Relaxed surfaces of Sr6Mg23Zn (Fm-3m)

Miller indices refer to the conventional cell with roughly a = 15.0 Å. A slab's termination, or an adsorbate's site, needn't be the most stable one. Unless it was free, the lattice is the bulk crystal's, which may come from another functional.

A (100) slab (46 Mg, 12 Sr and 2 Zn atoms), relaxed in r2SCAN with the first 25 atoms held:
60
Lattice="10.5717 0 0 0 10.5717 0 0 0 28.515" pbc="T T F"
Mg 5.286 2.69 11.504
Mg 2.69 5.286 11.504
Mg 7.882 5.286 11.504
Mg 5.286 7.882 11.504
Zn 0 0 13.34
Mg 5.286 0 13.34
Sr 2.258 2.258 13.34
Sr 8.314 2.258 13.34
Mg 0 5.286 13.34
Mg 5.286 5.286 13.34
Sr 2.258 8.314 13.34
Sr 8.314 8.314 13.34
Mg 5.286 2.69 15.175
Mg 2.69 5.286 15.175
Mg 7.882 5.286 15.175
Mg 5.286 7.882 15.175
Mg 3.69 0 15.949
Mg 6.882 0 15.949
Mg 0 3.69 15.949
Mg 0 6.882 15.949
Sr 0 0 16.533
Mg 2.643 2.643 17.077
Mg 7.929 2.643 17.077
Mg 2.643 7.929 17.077
Mg 7.929 7.929 17.077
Mg 2.427 0 7.94
Mg 8.144 0 7.94
Mg 0 2.427 7.94
Mg 0 8.144 7.94
Mg 5.286 1.522 8.489
Mg 1.522 5.286 8.489
Mg 9.049 5.286 8.489
Mg 5.286 9.049 8.489
Sr 5.286 5.286 8.952
Mg 2.679 2.679 9.588
Mg 7.892 2.679 9.588
Mg 2.679 7.892 9.588
Mg 7.892 7.892 9.588
Sr 0 0 10.34
Mg 3.674 0 10.783
Mg 6.897 0 10.783
Mg 0 3.674 10.783
Mg 0 6.897 10.783
Sr 5.286 5.286 17.757
Mg 5.286 1.627 18.234
Mg 1.627 5.286 18.234
Mg 8.945 5.286 18.234
Mg 5.286 8.945 18.234
Mg 2.631 0 18.902
Mg 7.941 0 18.902
Mg 0 2.631 18.902
Mg 0 7.941 18.902
Mg 0 0 20.473
Mg 5.286 0 20.796
Mg 0 5.286 20.796
Sr 2.945 2.945 20.875
Sr 7.626 2.945 20.875
Zn 5.286 5.286 20.948
Sr 2.945 7.626 20.875
Sr 7.626 7.626 20.875

A (100) slab (46 Mg, 12 Sr and 2 Zn atoms), relaxed in r2SCAN with the first 26 atoms held:
60
Lattice="10.5717 0 0 0 10.5717 0 0 0 30.3506" pbc="T T F"
Zn 0 0 13.34
Mg 5.286 0 13.34
Sr 2.258 2.258 13.34
Sr 8.314 2.258 13.34
Mg 0 5.286 13.34
Mg 5.286 5.286 13.34
Sr 2.258 8.314 13.34
Sr 8.314 8.314 13.34
Mg 5.286 2.69 15.175
Mg 2.69 5.286 15.175
Mg 7.882 5.286 15.175
Mg 5.286 7.882 15.175
Mg 3.69 0 15.949
Mg 6.882 0 15.949
Mg 0 3.69 15.949
Mg 0 6.882 15.949
Sr 0 0 16.533
Mg 2.643 2.643 17.077
Mg 7.929 2.643 17.077
Mg 2.643 7.929 17.077
Mg 7.929 7.929 17.077
Sr 5.286 5.286 17.622
Mg 5.286 1.596 18.206
Mg 1.596 5.286 18.206
Mg 8.976 5.286 18.206
Mg 5.286 8.976 18.206
Mg 10.362 7.974 7.905
Mg 7.974 10.362 7.905
Mg 5.335 1.532 8.499
Mg 1.532 5.335 8.499
Mg 9.018 5.255 8.553
Mg 5.255 9.018 8.553
Sr 5.285 5.285 8.869
Mg 7.917 2.642 9.575
Mg 2.642 7.917 9.575
Mg 2.784 2.784 9.657
Mg 7.839 7.839 9.657
Sr 0.108 0.108 10.123
Mg 3.699 0.036 10.729
Mg 0.036 3.699 10.729
Mg 6.937 0.001 10.808
Mg 0.001 6.937 10.808
Mg 5.325 2.741 11.495
Mg 2.741 5.325 11.495
Mg 7.822 5.262 11.487
Mg 5.262 7.822 11.487
Mg 7.918 0.049 18.897
Mg 2.604 0.059 18.948
Mg 0.059 2.604 18.948
Mg 0.049 7.918 18.897
Mg 10.487 10.487 20.569
Sr 3.298 3.298 20.697
Zn 5.623 5.623 20.681
Sr 7.59 2.996 20.848
Sr 2.996 7.59 20.848
Mg 5.226 0.009 20.853
Mg 0.009 5.226 20.853
Sr 7.827 7.827 20.99
Mg 2.476 0.312 22.197
Mg 0.312 2.476 22.197

A (110) slab (46 Mg, 12 Sr and 2 Zn atoms), relaxed in r2SCAN with the first 28 atoms held:
60
Lattice="10.5717 0 0 0 14.9506 0 0 0 24.3756" pbc="T T F"
Sr 2.258 7.475 9.958
Sr 8.314 7.475 9.958
Mg 0 1.836 10.296
Mg 2.643 3.738 10.343
Mg 7.929 3.738 10.343
Mg 2.643 11.213 10.343
Mg 7.929 11.213 10.343
Mg 0 13.115 10.296
Mg 5.286 5.64 10.39
Mg 5.286 9.311 10.39
Sr 3.028 0 10.728
Sr 7.544 0 10.728
Mg 0 4.866 11.39
Mg 0 10.084 11.39
Mg 0 0 12.986
Zn 5.286 0 12.986
Mg 1.596 2.609 12.986
Mg 8.976 2.609 12.986
Sr 5.286 3.193 12.986
Mg 2.69 5.64 12.986
Mg 7.882 5.64 12.986
Mg 0 7.475 12.986
Mg 5.286 7.475 12.986
Mg 2.69 9.311 12.986
Mg 7.882 9.311 12.986
Sr 5.286 11.757 12.986
Mg 1.596 12.342 12.986
Mg 8.976 12.342 12.986
Sr 0 4.194 7.683
Mg 3.698 4.8 7.658
Mg 6.873 4.8 7.658
Zn 0 7.475 7.671
Mg 3.698 10.151 7.658
Mg 6.873 10.151 7.658
Sr 0 10.756 7.683
Mg 0 0 7.835
Mg 5.286 0 7.839
Mg 2.625 1.739 7.797
Mg 7.947 1.739 7.797
Mg 5.286 7.475 7.755
Mg 2.625 13.211 7.797
Mg 7.947 13.211 7.797
Mg 5.286 2.613 9.285
Mg 5.286 12.338 9.285
Mg 0 4.889 14.597
Mg 0 10.062 14.597
Sr 3.047 0 15.307
Sr 7.525 0 15.307
Mg 5.286 5.709 15.481
Mg 5.286 9.242 15.481
Mg 0 1.917 15.584
Mg 2.655 3.79 15.622
Mg 7.917 3.79 15.622
Mg 2.655 11.16 15.622
Mg 7.917 11.16 15.622
Mg 0 13.034 15.584
Sr 2.263 7.475 16.008
Sr 8.309 7.475 16.008
Mg 5.286 2.683 16.517
Mg 5.286 12.268 16.517

A (111) slab (46 Mg, 12 Sr and 2 Zn atoms), relaxed in r2SCAN with the first 24 atoms held:
60
Lattice="10.5717 0 0 -5.2858 9.1553 0 0 0 31.2511" pbc="T T F"
Mg 0 0 11.939
Mg 0 3.052 13.076
Zn 5.286 3.052 13.076
Mg -2.643 7.629 13.076
Mg 2.643 7.629 13.076
Mg 0 6.104 14.212
Mg 1.596 0.921 14.582
Mg 8.976 0.921 14.582
Mg 5.286 7.312 14.582
Sr 5.286 0.444 14.919
Sr 3.028 4.355 14.919
Sr 7.544 4.355 14.919
Mg 0 3.106 16.332
Mg -2.596 7.602 16.332
Mg 2.596 7.602 16.332
Mg 0 0 17.188
Mg 2.643 1.526 17.392
Mg 7.929 1.526 17.392
Mg 0 6.104 17.392
Mg 5.286 6.104 17.392
Mg 5.286 3.052 17.595
Mg -2.596 4.605 18.451
Mg 2.596 4.605 18.451
Mg 0 9.101 18.451
Mg 2.525 1.458 7.971
Mg 8.047 1.458 7.971
Mg 5.286 6.24 7.971
Mg 5.286 3.052 8.487
Mg 5.286 0.041 8.729
Mg 2.679 4.557 8.729
Mg 7.893 4.557 8.729
Mg 0 6.104 8.942
Mg 0 0 8.974
Mg 0 3.019 9.623
Mg -2.671 7.646 9.623
Mg 2.671 7.646 9.623
Sr 3.027 1.747 11.236
Sr 7.545 1.747 11.236
Sr 5.286 5.66 11.236
Mg -1.583 5.19 11.525
Mg 1.583 5.19 11.525
Mg 0 7.931 11.525
Sr 0 2.526 19.982
Sr -3.099 7.893 19.982
Sr 3.099 7.893 19.982
Mg 3.685 2.128 20.175
Mg 6.887 2.128 20.175
Mg 5.286 4.9 20.175
Mg 0 6.104 20.505
Mg -2.638 4.581 21.714
Mg 2.638 4.581 21.714
Mg 0 9.149 21.714
Zn 0 0 22.077
Mg 5.286 3.052 22.616
Mg 0 4.301 23.243
Mg -1.561 7.005 23.243
Mg 1.561 7.005 23.243
Sr 2.365 1.365 23.612
Sr 8.207 1.365 23.612
Sr 5.286 6.425 23.612

A (311) slab (69 Mg, 18 Sr and 3 Zn atoms), relaxed in r2SCAN with the first 38 atoms held:
90
Lattice="10.5717 0 0 -5.2858 17.5311 0 0 0 28.9233" pbc="T T F"
Mg -1.596 15.456 12.102
Mg 1.596 15.456 12.102
Mg 2.643 0.797 12.208
Mg 7.929 0.797 12.208
Mg 0 9.562 12.208
Mg 5.286 9.562 12.208
Mg 1.596 3.669 12.314
Mg 8.976 3.669 12.314
Sr 5.286 3.42 12.842
Mg 0 6.432 12.761
Sr -3.028 12.301 13.499
Sr 3.028 12.301 13.499
Mg 0 1.263 13.675
Mg 5.286 0.028 13.948
Mg 5.286 7.006 13.887
Mg -2.596 8.78 13.868
Mg 2.596 8.78 13.868
Mg 2.643 5.578 14.462
Mg 7.929 5.578 14.462
Mg 0 14.344 14.462
Zn 5.286 14.344 14.462
Mg 0 4.15 15.036
Mg 0 11.128 14.975
Mg 2.69 2.376 15.055
Mg 7.882 2.376 15.055
Mg 5.286 9.894 15.248
Sr -3.028 16.386 15.425
Sr 3.028 16.386 15.425
Sr 0 7.737 16.081
Mg 5.286 4.725 16.162
Mg 3.69 7.487 16.609
Mg 6.882 7.487 16.609
Mg 0 1.594 16.716
Mg 5.286 1.594 16.716
Mg -2.643 10.359 16.716
Mg 2.643 10.359 16.716
Mg -1.596 13.231 16.822
Mg 1.596 13.231 16.822
Mg 5.309 0.057 7.855
Mg 6.833 11.537 7.871
Mg 3.746 11.563 7.946
Mg -2.514 8.752 7.952
Sr -0.005 11.397 8.275
Mg 5.29 14.376 8.471
Sr 7.593 2.715 8.949
Sr 3.005 2.713 8.969
Mg 5.269 9.136 9.146
Mg -0.002 14.979 9.417
Mg -2.742 16.651 9.372
Mg 2.746 16.652 9.364
Mg 0 8.005 9.578
Zn 5.317 4.743 9.93
Mg -0.002 4.811 9.932
Mg -2.62 13.513 9.916
Mg 2.613 13.505 9.92
Mg 0.003 1.494 10.488
Mg 2.554 10.292 10.514
Mg -2.559 10.359 10.619
Mg 5.299 12.086 10.604
Mg 5.287 0.349 10.785
Sr 3.047 6.778 10.916
Sr 7.541 6.797 10.927
Mg -0.002 12.677 11.625
Sr 5.287 15.672 11.65
Sr 5.283 12.997 17.321
Mg -0.009 16.029 17.269
Sr 2.185 4.435 18.025
Sr 8.381 4.438 18.049
Mg 2.712 0.832 18.29
Mg 5.285 9.497 18.273
Mg 0 10.817 18.339
Mg 5.3 16.592 18.332
Mg 7.847 0.895 18.394
Mg 5.286 6.311 18.972
Zn -0.001 6.671 19.046
Mg -2.586 15.238 18.992
Mg 2.578 15.239 18.983
Mg 5.271 3.17 19.313
Mg 2.665 12.141 19.549
Mg -0.003 13.724 19.521
Mg -2.661 12.146 19.556
Mg -0.01 2.002 19.776
Sr -2.44 8.582 20
Sr 2.439 8.57 19.993
Mg 5.288 14.337 20.512
Sr -0.007 17.315 20.624
Mg 5.291 11.196 20.663
Mg 2.765 2.413 20.972
Mg 3.749 17.136 20.984
Mg -3.74 17.16 21.068
